Y6Al2CN (P4/mmm)

Y6Al2CN was modelled from Y3GaN (Pm-3m; itself a constructed crystal) by making a 1 + 1 superlattice of N and C (001) planes (on the ordered crystal's own axes), then replacing Ga by Al.

Structure relaxed by r2SCAN in the program VASP. Also run on that structure: the hybrid HSE06 (VASP). Relaxed separately: PBEsol (Quantum ESPRESSO) and the machine-learned potential SevenNet-0.

Computing times, on virtual CPUs of a shared Intel Xeon server
Method | k-points | One run
r2SCAN (VASP) | 6×6×3 | not given
PBEsol (Quantum ESPRESSO) | 6×6×3 | 2 min on 8 CPUs
LAK (VASP) | 6×6×3 | not given
OFR2 (VASP) | 6×6×3 | not given
HSE06 (VASP) | 6×6×4 | not given
SevenNet-0 | n/a | under 1 s on 1 CPU
One run is the wall time to compute the 10-atom cell from scratch, at fixed geometry with those k-points, plus any analysis of its bands, orbitals and charges, which differs between methods. HSE06 (VASP) takes its exact exchange from every second k-point along each axis.

The formation energy's elemental references include diamond-cubic C. HSE06 tends to make a metal's bands too wide and its moments too large, so a GGA is often nearer to measurement. The density of states is a broadened average over interpolated bands, and can be 20% or more from the value at the Fermi level itself.

{"space_group": "P4/mmm (No. 123)", "abc_angstrom": [4.828, 4.828, 9.656], "angles": [90, 90, 90], "sites": [["C", "1c", 0.5, 0.5, 0], ["N", "1d", 0.5, 0.5, 0.5], ["Al", "2g", 0, 0, 0.2539], ["Y", "2f", 0, 0.5, 0], ["Y", "2e", 0, 0.5, 0.5], ["Y", "2h", 0.5, 0.5, 0.2515]]}

Property | r2SCAN | HSE06 | PBEsol | SevenNet-0
Formation energy (eV/atom) | −0.849 | n/a | −0.750 | −0.695
Volume per atom (Å³) | 22.50 | n/a | 21.88 | 22.91
Bulk modulus (GPa) | n/a | n/a | n/a | 73
Density of states at E_F (states/eV per atom) | 0.30 | 0.23 | 0.31 | n/a

It has no band gap in r2SCAN, and the states at the Fermi level are mainly Y d. It has none in HSE06 either.

At 0 K, SevenNet-0 finds it unstable, with imaginary vibration in a supercell of 40 atoms (down to 54i cm⁻¹).